Relaxed structures from a DFT study of the asymmetric 35.4° grain boundary (1 -4 1)/(-11 -4 5) (Σ27) in CsCl-type RuAl

They can include metastable forms and reference structures, such as a clean host or a free molecule. Learned potentials proposed many of the starting structures, and made any amorphous part.

A form of the boundary (133 Al and 133 Ru atoms), relaxed in r2SCAN:
266
Lattice="9.8936 0 0.0067 -4.4971 11.4477 0.0068 3.7123 -0.2438 31.8237" pbc="T T T"
Ru 0 0 0
Ru 1.79 3.822 0.029
Al 6.737 3.829 0.014
Ru -0.915 2.769 0.736
Al 4.032 2.758 0.725
Ru 0.91 6.566 0.692
Al 5.858 6.561 0.689
Al -2.246 10.385 0.701
Ru 2.709 10.389 0.675
Al 1.335 1.712 1.436
Ru 6.281 1.695 1.424
Ru -1.797 5.504 1.42
Al 3.141 5.507 1.422
Ru 0.003 9.326 1.379
Al 4.988 9.308 1.351
Al 8.541 0.665 2.112
Ru 5.393 4.44 2.119
Al 2.258 8.248 2.073
Ru -2.678 8.256 2.077
Ru 3.595 0.644 2.158
Al 0.442 4.466 2.152
Al 7.629 3.409 2.849
Al -0.434 7.173 2.786
Ru 4.51 7.195 2.78
Ru -3.595 11.043 2.815
Al 1.35 11.006 2.79
Ru 2.695 3.388 2.852
Ru 3.653 9.956 3.406
Ru 1.801 6.144 3.547
Al 6.727 6.121 3.497
Al -1.35 9.952 3.496
Ru -0.027 2.356 3.553
Al 4.923 2.387 3.581
Ru 7.144 1.292 4.209
Al 4.066 5.083 4.209
Ru 0.897 8.865 4.157
Al 5.869 8.866 4.15
Al 2.189 1.334 4.285
Ru -0.925 5.085 4.321
Al 3.2 7.814 4.845
Ru 4.481 0.254 4.949
Al 9.43 0.31 4.936
Al 1.329 4.029 4.906
Ru -1.819 7.777 4.88
Ru 6.291 4.068 4.995
Al 2.381 10.527 5.393
Ru -2.733 10.64 5.581
Al 8.439 2.958 5.652
Al 0.411 6.713 5.672
Ru 5.439 6.745 5.68
Ru 3.546 3.004 5.803
Al -0.542 9.44 6.151
Ru 4.564 9.575 6.177
Ru 2.668 5.656 6.377
Al 5.893 2.144 6.465
Al 7.716 5.7 6.502
Ru 0.76 2.121 6.58
Ru 1.746 8.443 6.859
Al 6.812 8.508 6.94
Al 2.866 0.937 7.013
Ru 7.985 0.851 7.011
Al 4.98 4.614 7.093
Ru 0.822 11.302 7.179
Ru 0.019 4.465 7.267
Al 3.958 7.535 7.525
Al 5.846 11.252 7.731
Ru 7.276 3.679 8.137
Al 3.143 10.169 8.054
Al 2.624 3.705 8.339
Ru -1.632 10.277 8.316
Ru 1.476 6.166 8.467
Ru 6.121 6.32 8.466
Al -0.043 8.211 8.502
Ru 4.35 1.727 8.821
Al 9.081 1.962 8.834
Ru 5.343 9.083 8.906
Ru -1.294 6.188 9.452
Al 0.904 10.699 9.506
Ru 2.354 8.493 9.609
Al 7.47 8.356 9.667
Ru 1.524 1.908 9.772
Ru 5.041 4.276 9.78
Al 0.165 4.206 9.913
Al 3.748 6.421 9.887
Al 6.463 2.042 10.101
Ru 3.332 11.305 10.237
Al -1.636 11.317 10.526
Ru -0.353 9.045 10.781
Ru 2.355 4.687 10.946
Al 7.265 4.674 11
Al 0.951 6.851 10.974
Ru 5.943 6.895 10.97
Al 4.415 9.078 11.024
Ru 8.663 2.536 11.203
Al 3.662 2.524 11.281
Al 10.008 0.347 11.5
Ru 5.071 0.392 11.585
Ru 6.802 9.564 11.792
Al 1.91 9.627 11.884
Al 8.193 7.345 12.112
Ru -0.396 5.178 12.222
Ru 3.198 7.339 12.177
Al 4.555 5.166 12.273
Al 1 3.015 12.389
Ru 5.933 3.038 12.432
Ru 2.312 0.859 12.702
Al 7.301 0.871 12.681
Al -0.832 10.129 13.028
Ru 4.118 10.174 13.088
Ru 0.536 7.898 13.276
Al 5.464 7.934 13.313
Al 1.83 5.645 13.431
Ru 6.8 5.703 13.433
Ru 3.203 3.517 13.637
Al 8.162 3.516 13.632
Al 4.563 1.352 13.896
Ru 9.526 1.352 13.859
Ru 1.425 10.612 14.156
Al 6.397 10.603 14.151
Ru 7.727 8.409 14.409
Al 2.77 8.434 14.46
Ru 4.102 6.205 14.65
Al 9.061 6.202 14.625
Ru 0.505 4.009 14.831
Al 5.453 4.004 14.814
Ru 6.818 1.841 15.039
Al 1.857 1.831 15.07
Ru -1.281 11.104 15.335
Al 3.655 11.117 15.371
Al 0.074 8.921 15.599
Ru 5.019 8.916 15.599
Ru 1.428 6.702 15.812
Al 6.374 6.731 15.806
Al 2.756 4.5 16.016
Ru 7.702 4.529 16.009
Ru 4.111 2.316 16.223
Al 9.056 2.31 16.222
Al 5.475 0.115 16.451
Ru 10.412 0.128 16.486
Ru 2.312 9.39 16.783
Al 7.273 9.4 16.751
Al 3.677 7.227 17.008
Ru 8.626 7.222 16.99
Al 0.07 5.029 17.197
Ru 5.029 5.027 17.172
Ru 1.404 2.822 17.412
Al 6.361 2.797 17.361
Al 2.734 0.628 17.67
Ru 7.705 0.619 17.665
Al 4.568 9.879 17.926
Ru -0.396 9.879 17.962
Al 0.969 7.715 18.189
Ru 5.927 7.715 18.184
Ru 2.33 5.529 18.389
Al 7.3 5.586 18.39
Al 3.666 3.297 18.509
Ru 8.594 3.334 18.546
Ru 5.012 1.057 18.734
Al 9.962 1.103 18.793
Al 1.829 10.36 19.14
Ru 6.818 10.372 19.119
Ru 3.197 8.193 19.39
Al 8.13 8.216 19.432
Al 4.575 6.065 19.549
Ru 5.933 3.892 19.644
Ru 9.526 6.053 19.599
Al 0.937 3.886 19.709
Al 7.221 1.604 19.937
Ru 2.328 1.667 20.029
Ru 4.059 10.839 20.236
Al -0.877 10.884 20.321
Al 5.468 8.707 20.541
Ru 0.467 8.695 20.618
Al 4.715 2.153 20.798
Al 8.179 4.38 20.848
Al 1.865 6.557 20.822
Ru 3.187 4.336 20.851
Ru 6.775 6.544 20.876
Ru 9.483 2.186 21.041
Al 10.766 -0.086 21.296
Ru 5.798 -0.074 21.585
Al 2.668 9.19 21.72
Al 5.382 4.81 21.934
Al 8.965 7.025 21.908
Ru 4.089 6.955 22.042
Ru 7.606 9.323 22.05
Ru 6.776 2.738 22.212
Al 1.66 2.875 22.155
Al 8.226 0.532 22.315
Ru 10.424 5.044 22.369
Ru 3.788 2.149 22.916
Al 0.049 9.27 22.988
Ru 4.781 9.504 23.001
Al 9.173 3.02 23.319
Ru 3.01 4.911 23.355
Ru 7.655 5.065 23.355
Ru 10.762 0.955 23.505
Al 6.506 7.526 23.482
Ru 1.855 7.553 23.684
Al 5.988 1.062 23.767
Al 3.284 -0.021 24.09
Al 5.172 3.697 24.297
Ru 8.308 -0.071 24.642
Ru 9.112 6.767 24.555
Al 4.151 6.617 24.728
Al 6.264 10.294 24.809
Ru 1.145 10.38 24.81
Al 2.319 2.723 24.882
Ru 7.384 2.788 24.963
Ru 8.37 9.11 25.242
Al 1.414 5.531 25.32
Ru 6.462 5.575 25.444
Al 3.238 9.087 25.357
Ru 4.566 1.656 25.644
Al 9.672 1.791 25.67
Ru 5.585 8.228 26.019
Ru 3.692 4.486 26.141
Al 8.72 4.518 26.15
Ru 11.864 0.591 26.241
Al 0.691 8.273 26.17
Al 6.749 0.704 26.428
Ru 2.839 7.163 26.827
Ru 10.949 3.454 26.942
Al 7.801 7.203 26.915
Al -0.299 10.921 26.886
Ru 4.649 10.977 26.872
Al 5.93 3.417 26.977
Ru 10.055 6.146 27.501
Al 6.941 9.897 27.536
Al 5.064 6.149 27.613
Ru 1.986 9.939 27.612
Al 3.261 2.365 27.671
Ru 8.234 2.366 27.664
Al 4.207 8.844 28.241
Al 10.48 1.279 28.325
Al 2.403 5.11 28.324
Ru 7.33 5.088 28.274
Ru 9.157 8.875 28.269
Ru 5.478 1.275 28.415
Al 7.78 0.226 29.031
Ru 12.726 0.188 29.007
Ru 4.62 4.037 29.042
Al 9.565 4.058 29.035
Al 1.501 7.822 28.972
Ru 6.435 7.843 28.97
Al 6.872 2.984 29.748
Ru 11.809 2.975 29.744
Ru 3.737 6.792 29.703
Al 8.688 6.765 29.67
Al 0.589 10.566 29.709
Ru 5.535 10.587 29.663
Ru 9.127 1.905 30.442
Al 5.989 5.725 30.399
Ru 10.927 5.727 30.401
Ru 2.85 9.536 30.398
Al 7.795 9.519 30.386
Al 4.142 1.923 30.471
Ru 6.421 0.842 31.146
Al 11.376 0.847 31.121
Al 3.272 4.67 31.132
Ru 8.22 4.665 31.129
Al 5.098 8.473 31.097
Ru 10.045 8.462 31.085
Al 8.659 -0.244 31.824
Al 2.394 7.402 31.807
Ru 7.34 7.41 31.792

A form of the boundary (135 Al and 135 Ru atoms), relaxed in r2SCAN:
270
Lattice="9.8936 0 0.0083 -4.4971 11.4477 -0.0035 3.9986 0.1793 32.1628" pbc="T T T"
Al -2.679 7.09 0.331
Ru 2.254 7.102 0.342
Al -0.889 10.922 0.347
Ru 4.051 10.917 0.346
Ru 0.441 3.298 0.369
Al 5.381 3.307 0.387
Ru -0.442 6.033 1.049
Al -3.581 9.838 1.032
Ru 1.36 9.845 1.034
Al 2.688 2.242 1.081
Ru 7.632 2.23 1.077
Al 4.487 6.026 1.063
Ru -1.321 8.79 1.722
Al 3.617 8.773 1.738
Al -0.002 1.192 1.768
Ru 4.946 1.177 1.773
Al 1.802 4.987 1.769
Ru 6.741 4.992 1.788
Ru 2.244 0.109 2.449
Ru 5.859 7.708 2.434
Al 7.192 0.114 2.458
Al -0.915 3.93 2.483
Ru 4.034 3.924 2.507
Al 0.904 7.698 2.453
Al -1.767 6.674 3.147
Al 0.013 10.496 3.139
Ru 4.962 10.493 3.113
Ru 1.343 2.892 3.198
Al 6.284 2.901 3.203
Ru 3.149 6.654 3.183
Al -2.662 9.382 3.795
Ru 2.254 9.408 3.81
Al 3.576 1.824 3.889
Ru 8.541 1.824 3.876
Ru 0.451 5.574 3.912
Al 5.363 5.588 3.915
Al 4.517 8.334 4.508
Al 0.894 0.822 4.56
Ru 5.844 0.8 4.563
Ru 7.649 4.587 4.628
Ru -0.417 8.352 4.558
Al 2.692 4.581 4.667
Ru 6.755 7.25 5.241
Ru -1.37 11.134 5.199
Al 3.55 11.13 5.171
Al 1.788 7.224 5.271
Al -0.037 3.492 5.371
Ru 4.9 3.485 5.381
Ru 5.86 10.119 5.797
Al 0.943 10.166 5.847
Al 7.182 2.565 5.965
Al -0.86 6.205 6.024
Ru 2.225 2.485 6.061
Ru 4.059 6.247 6.107
Al -1.863 8.966 6.545
Ru 3.105 9 6.528
Al 4.385 1.334 6.667
Ru 9.298 1.331 6.687
Al 6.24 5.086 6.759
Ru 1.278 5.104 6.935
Al 5.456 8.105 7.189
Al 1.807 0.364 7.257
Ru 0.413 8.048 7.298
Ru 6.803 0.607 7.433
Al 3.625 4.153 7.571
Ru 8.563 4.126 7.737
Al 4.522 10.58 7.757
Ru -0.444 10.595 7.881
Ru 7.573 6.775 8.012
Al 2.536 6.943 7.977
Al 0.774 2.7 8.09
Ru 5.665 2.748 8.312
Al 1.986 9.986 8.489
Ru 6.81 9.861 8.642
Ru 5.04 6.371 9.022
Ru 2.997 1.987 9.239
Ru 0.136 6.32 9.23
Al 7.995 2.114 9.328
Al -1.107 8.545 9.27
Ru 3.958 8.588 9.26
Al 6.729 4.551 9.469
Al 1.712 4.416 9.598
Ru 4.557 11.375 10.009
Al -0.205 11.25 10.136
Ru 1.072 8.918 10.306
Ru 4.02 4.637 10.444
Ru 7.336 6.797 10.537
Al 2.499 6.852 10.623
Al 5.979 8.977 10.62
Ru 10.168 2.487 10.656
Al 8.925 4.691 10.781
Ru 6.644 0.268 10.941
Al 5.143 2.396 10.855
Al 1.554 0.27 10.971
Ru -1.617 9.527 11.465
Al 3.356 9.506 11.518
Ru 4.723 7.241 11.703
Al -0.24 7.296 11.707
Al 2.482 2.947 11.939
Ru 7.422 2.996 11.88
Ru 1.187 5.149 11.881
Al 6.085 5.161 12.029
Ru 3.782 0.793 12.263
Al 8.764 0.857 12.356
Al 0.693 10.074 12.557
Ru 5.596 10.125 12.661
Ru 2.014 7.835 12.874
Al 6.954 7.851 12.917
Al 3.386 5.617 13.076
Ru 8.333 5.652 13.071
Ru 4.701 3.439 13.18
Al 9.661 3.439 13.179
Al 6.07 1.284 13.384
Ru 11.026 1.295 13.415
Ru 2.905 10.578 13.738
Al -2.023 10.564 13.765
Ru -0.671 8.371 14
Al 4.254 8.38 14.027
Al 0.667 6.156 14.252
Ru 5.602 6.174 14.287
Ru 2.001 3.944 14.394
Al 6.94 3.945 14.377
Al 3.361 1.775 14.637
Ru 8.296 1.809 14.647
Ru 0.226 11.055 14.883
Al 5.146 11.083 14.953
Al 1.578 8.874 15.168
Ru 6.506 8.878 15.182
Ru 2.921 6.66 15.411
Al 7.882 6.685 15.412
Al 4.252 4.414 15.553
Ru 9.191 4.443 15.578
Ru 5.621 2.257 15.797
Al 10.551 2.255 15.809
Ru 2.013 0.09 16.08
Al 6.96 0.09 16.08
Al -1.129 9.372 16.351
Ru 3.801 9.37 16.362
Ru 0.231 7.185 16.581
Al 5.17 7.213 16.606
Al 1.54 4.942 16.747
Ru 6.501 4.967 16.748
Ru 2.916 2.749 16.978
Al 7.844 2.754 16.992
Al 4.276 0.545 17.207
Ru 9.196 0.573 17.277
Ru 1.126 9.819 17.513
Al 6.061 9.853 17.522
Al 2.482 7.683 17.783
Ru 7.421 7.684 17.765
Ru 3.82 5.454 17.872
Al 8.755 5.472 17.908
Al 5.168 3.248 18.132
Ru 10.093 3.256 18.159
Ru 6.517 1.049 18.422
Al 11.445 1.064 18.395
Ru -1.604 10.332 18.745
Al 3.352 10.343 18.776
Al -0.239 8.189 18.981
Ru 4.721 8.189 18.979
Ru 1.089 5.976 19.088
Al 6.036 6.011 19.084
Al 2.468 3.776 19.243
Ru 7.408 3.792 19.286
Ru 3.826 1.503 19.498
Al 8.729 1.554 19.603
Al 0.658 10.771 19.804
Ru 5.64 10.834 19.897
Al 3.337 6.467 20.13
Al 6.94 8.681 20.221
Ru 8.235 6.478 20.279
Ru 2 8.632 20.279
Al 9.662 4.332 20.452
Ru 4.699 4.386 20.456
Al 6.066 2.122 20.641
Ru 11.039 2.1 20.695
Ru 2.779 11.36 21.218
Al 7.868 11.358 21.189
Al 4.279 9.231 21.305
Al 0.498 6.936 21.379
Al 3.443 2.65 21.54
Al 6.923 4.775 21.536
Ru -0.746 9.141 21.504
Ru 2.086 4.831 21.623
Ru 5.402 6.991 21.715
Ru 8.35 2.709 21.853
Al 9.627 0.378 22.024
Ru 4.865 0.253 22.15
Al 7.71 7.212 22.561
Al 2.693 7.077 22.69
Al 1.427 9.513 22.831
Ru 5.464 3.039 22.899
Al 10.529 3.083 22.889
Ru 9.286 5.308 22.93
Ru 6.425 9.641 22.92
Ru 4.382 5.257 23.137
Ru 2.612 1.767 23.518
Al 7.436 1.642 23.671
Ru 3.757 8.88 23.848
Ru 1.849 4.853 24.147
Al 8.648 8.927 24.069
Al 6.886 4.684 24.183
Ru 9.867 1.033 24.279
Al 4.9 1.048 24.402
Ru 0.859 7.501 24.423
Al 5.797 7.474 24.588
Ru 2.619 11.021 24.726
Ru 9.009 3.58 24.862
Al 7.615 11.264 24.903
Al 3.966 3.523 24.971
Ru 8.145 6.524 25.225
Al 3.182 6.542 25.401
Ru 0.124 10.297 25.473
Al 5.037 10.293 25.493
Ru 6.317 2.628 25.632
Al 11.285 2.662 25.615
Ru 5.363 5.381 26.052
Al 10.282 5.423 26.135
Ru 7.197 9.143 26.098
Al 2.24 9.063 26.194
Al 8.48 1.461 26.312
Ru 3.562 1.509 26.362
Ru 4.522 8.142 26.778
Al 9.459 8.136 26.789
Ru 2.668 4.378 26.918
Al 7.634 4.403 26.889
Al 5.872 0.497 26.989
Ru 10.792 0.494 26.961
Ru 1.774 7.041 27.532
Al 6.73 7.047 27.493
Ru 9.839 3.276 27.602
Ru 3.578 10.827 27.597
Al 8.528 10.806 27.6
Al 4.905 3.294 27.652
Al 4.059 6.04 28.245
Ru 8.971 6.054 28.248
Ru 7.169 2.219 28.35
Ru 0.881 9.804 28.283
Al 5.846 9.804 28.27
Al 12.084 2.246 28.364
Ru 4.46 1.134 29.046
Al 9.409 1.131 29.021
Ru 6.273 4.973 28.976
Al 11.189 4.954 29.012
Al 3.138 8.726 28.957
Ru 8.079 8.736 28.961
Ru 3.563 3.92 29.726
Al 8.518 3.93 29.706
Ru 5.388 7.704 29.652
Al 10.337 7.698 29.676
Al 2.23 11.514 29.701
Ru 7.178 11.519 29.71
Ru 10.743 2.838 30.437
Al 5.806 2.855 30.422
Ru 2.681 6.635 30.371
Al 7.62 6.641 30.391
Al 9.424 10.436 30.392
Ru 4.476 10.451 30.387
Ru 8.062 1.783 31.126
Al 13.003 1.79 31.127
Al 4.935 5.601 31.097
Ru 9.864 5.595 31.11
Ru 1.79 9.398 31.083
Al 6.734 9.385 31.079
Ru 5.371 0.711 31.813
Al 10.311 0.706 31.813
Ru 7.168 4.526 31.817
Al 12.101 4.538 31.829
Al 4.042 8.32 31.772
Ru 8.981 8.33 31.79

A form of the boundary (130 Al and 130 Ru atoms), relaxed in r2SCAN:
260
Lattice="9.8936 0 0 -4.4971 11.4477 -0.0003 -0.6339 -6.6726 31.2706" pbc="T T T"
Ru 0 0 0
Al 4.947 0 0
Ru 1.792 3.824 0.01
Al 6.725 3.828 0.025
Ru -0.912 2.763 0.723
Al 4.035 2.777 0.729
Ru 0.906 6.568 0.692
Al 5.844 6.562 0.702
Al -2.238 10.38 0.693
Ru 2.712 10.383 0.697
Al 1.342 1.714 1.417
Ru 6.288 1.701 1.416
Ru -1.805 5.509 1.412
Al 3.149 5.51 1.418
Ru 0.024 9.317 1.38
Al 4.965 9.304 1.387
Al 8.543 0.65 2.118
Ru 3.591 0.654 2.105
Al 0.446 4.458 2.117
Ru 5.389 4.458 2.147
Ru -2.677 8.249 2.079
Al 2.271 8.245 2.095
Ru 0.903 -0.42 2.787
Al 5.856 -0.432 2.787
Ru 2.684 3.406 2.846
Al 7.621 3.398 2.847
Al -0.438 7.187 2.796
Ru 4.501 7.189 2.82
Al -1.327 9.951 3.447
Ru 0.006 2.352 3.54
Al 4.938 2.363 3.542
Ru 1.801 6.127 3.538
Al 6.736 6.163 3.541
Ru 3.635 9.948 3.486
Al 2.199 1.292 4.239
Ru 7.187 1.282 4.225
Ru -0.917 5.082 4.223
Ru 0.923 8.857 4.177
Al 5.878 8.854 4.152
Al 4.023 5.107 4.286
Ru 4.486 0.208 4.855
Al -0.462 0.254 4.889
Al 3.137 7.806 4.918
Ru -1.769 7.862 4.899
Al 1.291 4.08 5.011
Ru 6.252 4.092 5.022
Ru 1.799 -0.883 5.534
Al 6.769 -0.903 5.468
Al -1.389 2.991 5.578
Al 0.433 6.747 5.631
Ru 3.512 2.982 5.693
Ru 5.381 6.798 5.752
Al 5.756 1.995 6.234
Al -2.206 5.839 6.22
Al -0.381 9.496 6.198
Ru 4.482 9.495 6.261
Ru 2.658 5.781 6.449
Ru 0.786 2.022 6.501
Al 3.073 0.838 6.848
Al -3.092 8.465 6.971
Ru 7.914 0.938 7.089
Al 4.736 4.627 7.108
Ru -0.271 4.634 7.218
Ru 1.81 8.504 7.152
Al 0.463 -0.195 7.396
Ru 5.521 -0.173 7.45
Al 2.208 3.66 7.838
Ru -0.817 7.483 7.852
Al 4.363 7.448 7.973
Ru 2.832 -1.312 8.248
Ru 7.799 -1.283 8.365
Ru 6.6 5.518 8.416
Al 1.249 6.102 8.413
Al 7.762 3.161 8.49
Ru -0.568 1.039 9.23
Al 4.177 0.658 9.31
Ru 5.338 -1.663 9.391
Ru 3.633 5.507 9.427
Al 0.554 -1.391 9.584
Ru 0.309 3.333 9.64
Ru -2.617 7.924 9.6
Al -1.118 5.572 9.695
Ru 6.605 1.051 9.835
Al 2.408 7.92 9.75
Al 5.169 3.46 9.891
Al 1.646 1.183 10.358
Ru 4.626 8.3 10.639
Ru 2.887 -1.018 10.731
Al 7.819 -0.964 10.762
Al -0.378 8.195 10.815
Ru 1.044 6.111 10.906
Al 5.913 6.079 10.869
Ru -2.513 3.887 10.965
Al 2.397 3.918 11.09
Ru 3.82 1.76 11.39
Al -1.224 1.755 11.508
Al 5.162 -0.432 11.719
Ru 0.173 -0.407 11.766
Al -3.06 8.785 12.014
Ru 1.895 8.785 11.988
Ru -1.708 6.569 12.056
Al 3.304 6.575 12.054
Al -0.313 4.391 12.243
Ru 4.64 4.398 12.224
Al 6.055 2.25 12.488
Ru 1.069 2.269 12.554
Ru 7.337 0.07 12.901
Al 2.402 0.117 12.951
Al 8.686 -2.162 13.094
Ru 3.729 -2.138 13.127
Al 0.54 7.076 13.29
Ru 5.501 7.091 13.266
Al -3.041 4.896 13.436
Ru 1.931 4.928 13.466
Ru -1.664 2.762 13.729
Al 3.285 2.755 13.728
Ru 4.666 0.572 14.015
Al -0.299 0.601 14.063
Ru 1.033 -1.624 14.295
Al 5.989 -1.621 14.305
Al -2.14 7.588 14.45
Ru 2.82 7.597 14.46
Ru -0.791 5.404 14.639
Al 4.175 5.382 14.624
Al 0.574 3.239 14.903
Ru 5.528 3.213 14.879
Ru 1.938 1.071 15.218
Al 6.9 1.067 15.212
Ru 8.246 -1.127 15.44
Al 3.303 -1.104 15.451
Al -0.317 -3.337 15.635
Ru 4.63 -3.337 15.635
Ru -3.483 5.902 15.83
Al 1.46 5.878 15.819
Al -2.137 3.707 16.059
Ru 2.824 3.703 16.053
Al 4.188 1.535 16.367
Ru -0.765 1.561 16.391
Al 0.587 -0.608 16.646
Ru 5.553 -0.63 16.631
Ru 1.943 -2.823 16.81
Al 6.903 -2.814 16.82
Al -1.227 6.395 16.965
Ru 3.73 6.398 16.976
Al 5.061 4.174 17.207
Ru 0.097 4.202 17.255
Al 1.477 2.019 17.543
Ru 6.427 2.012 17.542
Ru 2.832 -0.153 17.804
Al 7.803 -0.122 17.834
Ru -0.738 -2.317 18.004
Al 4.223 -2.302 17.981
Ru 1.033 6.912 18.143
Al -3.923 6.936 18.176
Al 2.36 4.658 18.319
Ru -2.574 4.704 18.37
Ru 3.694 2.506 18.716
Al -1.292 2.524 18.783
Ru 0.123 0.376 19.047
Al 5.076 0.383 19.028
Al 1.458 -1.801 19.216
Ru 6.471 -1.795 19.215
Ru 2.868 -4.011 19.283
Al 7.823 -4.011 19.256
Ru 4.589 5.182 19.505
Al -0.399 5.206 19.551
Al 5.987 3.019 19.762
Ru 0.942 3.014 19.88
Al 2.365 0.856 20.18
Ru 7.276 0.887 20.306
Al -1.15 -1.305 20.402
Ru 3.718 -1.337 20.365
Al 5.141 -3.42 20.455
Al -3.057 5.739 20.508
Ru 1.875 5.792 20.539
Ru 0.137 -3.526 20.631
Al 3.116 3.591 20.912
Al -0.407 1.314 21.38
Ru -1.843 3.723 21.436
Al 2.355 -3.146 21.52
Al 5.88 -0.797 21.575
Ru 4.454 1.441 21.63
Ru 7.38 -3.15 21.67
Al 4.209 6.165 21.686
Ru 1.129 -0.733 21.844
Ru -0.576 6.437 21.879
Ru 5.331 3.735 22.04
Al 0.586 4.116 21.96
Al -3 1.613 22.78
Al 3.514 -1.328 22.857
Ru -1.837 -0.744 22.855
Ru -3.036 6.057 22.906
Ru 1.931 6.087 23.023
Al 0.399 -2.674 23.297
Ru 5.579 -2.709 23.418
Al 2.555 1.114 23.432
Ru -0.758 4.947 23.82
Al 4.3 4.969 23.874
Ru 2.953 -3.73 24.118
Ru 5.033 0.14 24.052
Al 0.027 0.147 24.162
Ru -3.151 3.836 24.182
Al 7.854 -3.69 24.3
Al 1.689 3.936 24.423
Ru 2.104 -1.007 24.822
Ru 3.977 2.752 24.769
Ru 0.28 -4.721 25.01
Al -0.993 2.779 25.036
Al 5.143 -4.722 25.073
Al 6.969 -1.064 25.051
Ru -0.619 -2.024 25.518
Al 4.329 -1.973 25.639
Ru 1.251 1.792 25.577
Al 6.152 1.783 25.692
Ru 2.964 5.657 25.737
Al -2.006 5.677 25.802
Ru -1.49 0.682 26.248
Al 3.472 0.694 26.259
Ru 6.532 -3.088 26.372
Al 1.626 -3.032 26.353
Al 5.225 4.52 26.381
Ru 0.277 4.566 26.415
Al 0.74 -0.333 26.985
Ru 5.679 -0.308 27.047
Ru -2.425 3.493 27.045
Al 2.563 3.482 27.032
Al -1.115 -4.08 27.118
Ru 3.839 -4.082 27.093
Al -1.973 -1.388 27.729
Ru 2.962 -1.352 27.733
Al -0.175 2.411 27.728
Ru 4.756 2.422 27.731
Ru 1.128 -5.174 27.784
Al 6.09 -5.177 27.823
Al -2.858 1.376 28.423
Ru 2.078 1.368 28.424
Ru 0.261 -2.415 28.451
Al 5.2 -2.413 28.474
Al -1.093 5.206 28.484
Ru 3.859 5.195 28.483
Ru -0.626 0.316 29.123
Al 2.491 -3.47 29.175
Ru 7.44 -3.474 29.191
Al 4.317 0.317 29.154
Al -3.781 4.125 29.152
Ru 1.172 4.121 29.165
Al -0.202 -4.53 29.884
Ru 4.738 -4.543 29.89
Al 1.613 -0.736 29.853
Ru 6.568 -0.735 29.858
Ru -1.525 3.073 29.854
Al 3.421 3.061 29.853
Al 0.727 1.997 30.541
Ru 5.675 2.011 30.547
Ru 2.051 -5.609 30.574
Al 7 -5.606 30.577
Al -1.082 -1.788 30.568
Ru 3.857 -1.793 30.579
Al -1.963 0.946 31.246
Ru 2.97 0.95 31.26
